Relaxed structures from a DFT study of interstitial C next to interstitial C in SiC (P63mc); 4H polytype

They can include metastable forms, forms that only their symmetry keeps from distorting, and reference structures, such as a clean host or a free molecule. Many lattices were held, and may come from another functional. Learned potentials proposed many of the starting structures, and made any amorphous part.

A supercell with the defect (50 C and 48 Si atoms), relaxed in r2SCAN:
98
Lattice="9.2337 5.3311 0 -9.2337 5.3311 0 0 5.3311 10.0772" pbc="T T T"
Si 1.536 2.684 0.017
Si 3.105 5.342 0.004
Si 0.052 5.361 0.002
Si -4.616 7.993 0.007
Si -1.531 7.987 0.01
C -1.662 2.466 1.805
C -3.308 5.318 1.81
C 1.517 2.701 1.908
C 6.153 5.242 1.869
C 3.184 5.34 1.886
C -6.231 5.371 1.873
C 0.335 5.523 1.85
C -4.618 7.966 1.896
C -1.518 7.96 1.905
C 4.605 7.99 1.896
C 1.598 8.089 1.88
C -0.027 10.675 1.889
Si -0.046 1.804 2.522
Si -2.144 4.088 2.451
Si -4.773 4.448 2.519
Si 4.653 4.394 2.52
Si 1.688 4.479 2.533
Si 6.084 6.967 2.518
Si -6.175 7.119 2.525
Si -3.074 7.051 2.521
Si 3.085 7.114 2.526
Si 0.108 7.219 2.533
Si -1.538 9.749 2.523
Si 1.514 9.831 2.52
C -0.675 4.941 2.668
C -0.85 4.838 4.006
C -2.069 4.131 4.315
C 1.707 4.463 4.424
C 6.077 6.985 4.416
C -6.168 7.116 4.416
C -3.062 7.054 4.417
C 3.079 7.111 4.421
C 0.103 7.24 4.428
C -4.575 9.723 4.415
C -1.535 9.76 4.419
C 1.515 9.837 4.418
C 4.472 9.766 4.414
C -0.037 12.475 4.418
Si -7.696 8.028 5.035
Si -4.613 7.97 5.035
Si -1.513 7.981 5.038
Si 4.593 7.988 5.035
Si -0.021 10.681 5.045
Si -3.246 5.293 5.063
Si 3.178 5.335 5.051
Si 0.328 5.516 5.111
Si 7.583 7.865 5.071
Si 1.59 8.087 5.06
Si -3.08 10.595 5.056
Si 3.019 10.693 5.055
C 0.038 5.348 6.935
C -4.615 7.991 6.921
C -1.53 7.993 6.925
C 1.557 8.023 6.948
C 4.618 8.004 6.923
C -6.135 10.675 6.933
C -3.071 10.651 6.942
C 0.002 10.672 6.94
C 3.075 10.676 6.938
C 6.139 10.653 6.931
C -1.547 13.31 6.945
C 1.543 13.341 6.92
Si -1.537 6.21 7.522
Si 0.004 14.217 7.543
Si 1.567 6.247 7.583
Si -6.146 8.896 7.551
Si -3.079 8.875 7.552
Si 0.003 8.895 7.572
Si 3.088 8.904 7.575
Si 6.152 8.878 7.565
Si -1.537 11.539 7.588
Si -4.61 11.562 7.554
Si 1.547 11.57 7.56
Si 4.615 11.558 7.568
C -1.539 6.192 9.406
C -6.145 8.903 9.444
C -3.086 8.877 9.436
C -4.633 11.567 9.428
C 1.572 11.579 9.44
C 0.002 14.218 9.446
C 1.536 6.239 9.464
C -0.011 8.894 9.482
C 3.083 8.897 9.468
C 6.158 8.869 9.455
C -1.539 11.535 9.491
C 4.632 11.556 9.453
Si -1.562 7.955 10.033
Si -3.121 10.656 10.042
Si -0.005 5.333 10.071
Si -4.618 7.997 10.075
Si 6.164 10.641 10.062
Si -6.164 10.68 10.068
Si 1.557 13.354 10.071

A supercell with the defect (50 C and 48 Si atoms), relaxed in HSE06:
98
Lattice="9.2337 5.3311 0 -9.2337 5.3311 0 0 5.3311 10.0772" pbc="T T T"
Si 1.536 2.684 0.017
Si 3.105 5.343 0.004
Si 0.051 5.361 0.002
Si -4.617 7.993 0.007
Si -1.531 7.987 0.01
C -1.663 2.463 1.804
C -3.31 5.319 1.809
C 1.516 2.701 1.909
C 6.153 5.24 1.869
C 3.185 5.34 1.886
C -6.233 5.372 1.873
C 0.333 5.522 1.851
C -4.618 7.965 1.897
C -1.518 7.96 1.906
C 4.607 7.991 1.897
C 1.598 8.089 1.881
C -0.028 10.675 1.889
Si -2.148 4.086 2.45
Si -0.047 1.805 2.522
Si -4.775 4.448 2.519
Si 4.653 4.392 2.521
Si 1.688 4.479 2.534
Si -3.073 7.05 2.522
Si 6.083 6.965 2.518
Si -6.176 7.119 2.525
Si 3.085 7.114 2.526
Si 0.108 7.219 2.534
Si -1.538 9.749 2.523
Si 1.513 9.831 2.521
C -0.675 4.94 2.67
C -0.849 4.837 4.004
C -2.068 4.132 4.313
C 1.708 4.463 4.424
C 6.078 6.985 4.416
C -6.167 7.116 4.417
C -3.061 7.055 4.417
C 3.079 7.111 4.421
C 0.104 7.241 4.429
C -4.574 9.723 4.415
C -1.535 9.76 4.419
C 1.515 9.838 4.418
C 4.472 9.766 4.414
C -0.036 12.475 4.418
Si -7.696 8.028 5.034
Si -4.612 7.969 5.034
Si -1.513 7.981 5.037
Si 4.595 7.989 5.034
Si -0.021 10.682 5.045
Si -3.246 5.293 5.062
Si 3.18 5.335 5.051
Si 0.331 5.517 5.11
Si 7.583 7.865 5.07
Si 1.592 8.089 5.06
Si -3.08 10.595 5.056
Si 3.019 10.693 5.055
C 0.039 5.348 6.935
C -4.615 7.991 6.921
C -1.53 7.993 6.925
C 1.557 8.023 6.948
C 4.618 8.005 6.922
C -6.135 10.675 6.933
C -3.071 10.652 6.943
C 0.002 10.672 6.941
C 3.075 10.676 6.939
C 6.139 10.653 6.931
C -1.547 13.311 6.946
C 1.543 13.341 6.92
Si -1.537 6.21 7.522
Si 0.004 14.217 7.544
Si 1.568 6.247 7.584
Si -6.146 8.896 7.551
Si -3.079 8.875 7.551
Si 0.003 8.895 7.572
Si 3.089 8.904 7.575
Si 6.152 8.878 7.565
Si -1.537 11.54 7.589
Si -4.61 11.563 7.553
Si 1.547 11.57 7.56
Si 4.615 11.558 7.569
C -1.539 6.192 9.405
C -6.145 8.903 9.444
C -3.086 8.877 9.436
C -4.634 11.567 9.427
C 1.572 11.578 9.441
C 0.002 14.218 9.446
C 1.535 6.24 9.464
C -0.011 8.894 9.481
C 3.083 8.897 9.468
C 6.158 8.869 9.455
C -1.54 11.536 9.491
C 4.632 11.556 9.453
Si -1.562 7.954 10.031
Si -3.122 10.657 10.04
Si -0.005 5.334 10.071
Si -4.618 7.998 10.075
Si 6.163 10.641 10.061
Si -6.164 10.68 10.068
Si 1.557 13.354 10.071

A supercell with the defect (50 C and 48 Si atoms), relaxed in PBEsol:
98
Lattice="9.2337 5.3311 0 -9.2337 5.3311 0 0 5.3311 10.0772" pbc="T T T"
Si 1.538 2.684 0.017
Si 3.105 5.343 0.004
Si -4.616 7.993 0.008
Si -1.53 7.988 0.011
C -1.658 2.456 1.8
C -3.315 5.326 1.805
C 0.333 5.521 1.845
C 1.516 2.702 1.909
C 6.154 5.238 1.868
C 3.186 5.342 1.886
C -6.235 5.373 1.872
C -4.618 7.964 1.897
C -1.518 7.959 1.906
C 4.61 7.993 1.898
C 1.601 8.09 1.88
C -0.029 10.676 1.889
Si -2.159 4.08 2.441
Si -0.044 1.805 2.522
Si -4.778 4.448 2.521
Si 4.653 4.391 2.521
Si 1.689 4.477 2.534
Si 6.082 6.963 2.52
Si -6.175 7.12 2.525
Si -3.072 7.052 2.522
Si 3.085 7.114 2.527
Si 0.106 7.22 2.535
Si -1.537 9.748 2.524
Si 1.512 9.832 2.522
C -0.676 4.941 2.664
C -0.853 4.835 4.01
C -2.072 4.129 4.314
C 1.706 4.461 4.422
C 6.076 6.984 4.415
C -6.168 7.116 4.416
C -3.06 7.055 4.417
C 3.078 7.111 4.42
C 0.102 7.24 4.427
C -4.575 9.721 4.414
C -1.534 9.759 4.419
C 1.514 9.838 4.417
C 4.47 9.766 4.413
C -0.035 12.475 4.418
Si -7.697 8.028 5.034
Si -4.613 7.968 5.034
Si -1.515 7.98 5.037
Si 4.596 7.99 5.033
Si -0.022 10.682 5.046
Si -3.249 5.297 5.065
Si 3.181 5.337 5.052
Si 0.334 5.518 5.119
Si 7.585 7.861 5.074
Si 1.593 8.089 5.061
Si -3.079 10.593 5.057
Si 3.017 10.695 5.057
C 0.038 5.347 6.942
C -4.615 7.992 6.92
C -1.53 7.993 6.924
C 1.557 8.023 6.948
C 4.619 8.006 6.921
C -6.136 10.675 6.932
C -3.071 10.652 6.943
C 0.002 10.672 6.941
C 3.076 10.676 6.939
C 6.139 10.654 6.933
C -1.545 13.311 6.948
C 1.543 13.342 6.919
Si -1.537 6.209 7.522
Si 0.004 14.218 7.546
Si 1.568 6.247 7.585
Si -6.146 8.896 7.55
Si -3.078 8.875 7.551
Si 0.003 8.895 7.571
Si 3.09 8.905 7.575
Si 6.153 8.879 7.565
Si -1.537 11.54 7.59
Si -4.61 11.564 7.551
Si 1.548 11.57 7.559
Si 4.615 11.559 7.57
C -1.538 6.19 9.404
C -6.144 8.904 9.444
C -3.085 8.877 9.436
C -4.634 11.569 9.425
C 1.573 11.579 9.44
C 0.002 14.218 9.448
C 1.536 6.24 9.466
C -0.01 8.894 9.48
C 3.083 8.897 9.469
C 6.158 8.869 9.455
C -1.539 11.536 9.491
C 4.633 11.557 9.454
Si -1.559 7.953 10.028
Si -3.121 10.659 10.036
Si -0.004 5.333 10.072
Si -4.616 7.999 10.076
Si 6.165 10.642 10.061
Si -6.163 10.68 10.068
Si 0.052 10.692 10.075
Si 1.557 13.354 10.072

A supercell with the defect (50 C and 48 Si atoms), relaxed in RPBE:
98
Lattice="9.2337 5.3311 0 -9.2337 5.3311 0 0 5.3311 10.0772" pbc="T T T"
Si 1.537 2.685 0.017
Si 3.105 5.343 0.003
Si -4.616 7.993 0.008
Si -1.53 7.987 0.011
C -1.657 2.456 1.8
C -3.314 5.327 1.805
C 0.334 5.522 1.842
C 1.516 2.701 1.909
C 6.154 5.238 1.868
C 3.186 5.342 1.886
C -6.234 5.373 1.872
C -4.618 7.965 1.897
C -1.518 7.959 1.906
C 4.61 7.993 1.897
C 1.601 8.09 1.88
C -0.029 10.676 1.889
Si -2.16 4.079 2.444
Si -0.044 1.805 2.523
Si -4.777 4.449 2.52
Si 4.653 4.392 2.522
Si 1.688 4.477 2.534
Si 6.083 6.963 2.52
Si -6.176 7.12 2.525
Si -3.072 7.052 2.522
Si 3.085 7.114 2.527
Si 0.106 7.22 2.534
Si -1.537 9.748 2.524
Si 1.512 9.831 2.522
C -0.678 4.94 2.664
C -0.851 4.836 4.012
C -2.074 4.128 4.318
C 1.708 4.46 4.422
C 6.076 6.983 4.416
C -6.168 7.116 4.416
C -3.06 7.055 4.417
C 3.077 7.111 4.42
C 0.101 7.241 4.427
C -4.575 9.721 4.415
C -1.535 9.759 4.418
C 1.513 9.838 4.417
C 4.469 9.766 4.413
C -0.035 12.475 4.418
Si -7.697 8.028 5.034
Si -4.613 7.968 5.034
Si -1.515 7.98 5.037
Si 4.596 7.99 5.033
Si -0.022 10.682 5.046
Si -3.25 5.297 5.065
Si 3.181 5.337 5.052
Si 0.336 5.519 5.119
Si 7.584 7.859 5.074
Si 1.593 8.089 5.061
Si -3.079 10.592 5.058
Si 3.017 10.695 5.057
C 0.038 5.347 6.941
C -4.615 7.992 6.92
C -1.53 7.993 6.924
C 1.557 8.023 6.949
C 4.619 8.006 6.921
C -6.136 10.675 6.933
C -3.071 10.652 6.943
C 0.002 10.672 6.941
C 3.076 10.676 6.939
C 6.14 10.654 6.933
C -1.545 13.311 6.948
C 1.543 13.342 6.919
Si -1.537 6.209 7.522
Si 0.004 14.217 7.546
Si 1.568 6.247 7.585
Si -6.146 8.896 7.55
Si -3.078 8.875 7.551
Si 0.003 8.895 7.572
Si 3.09 8.904 7.576
Si 6.153 8.879 7.565
Si -1.537 11.54 7.59
Si -4.61 11.564 7.551
Si 1.548 11.57 7.559
Si 4.615 11.559 7.57
C -1.538 6.19 9.404
C -6.144 8.904 9.443
C -3.085 8.877 9.436
C -4.634 11.569 9.425
C 1.574 11.58 9.439
C 0.002 14.218 9.447
C 1.536 6.24 9.465
C -0.011 8.894 9.48
C 3.083 8.897 9.469
C 6.158 8.869 9.455
C -1.539 11.535 9.491
C 4.633 11.557 9.454
Si -1.56 7.954 10.028
Si -3.121 10.658 10.036
Si -0.004 5.333 10.072
Si -4.616 7.999 10.076
Si 6.165 10.641 10.061
Si -6.163 10.68 10.067
Si 0.052 10.692 10.073
Si 1.557 13.354 10.071
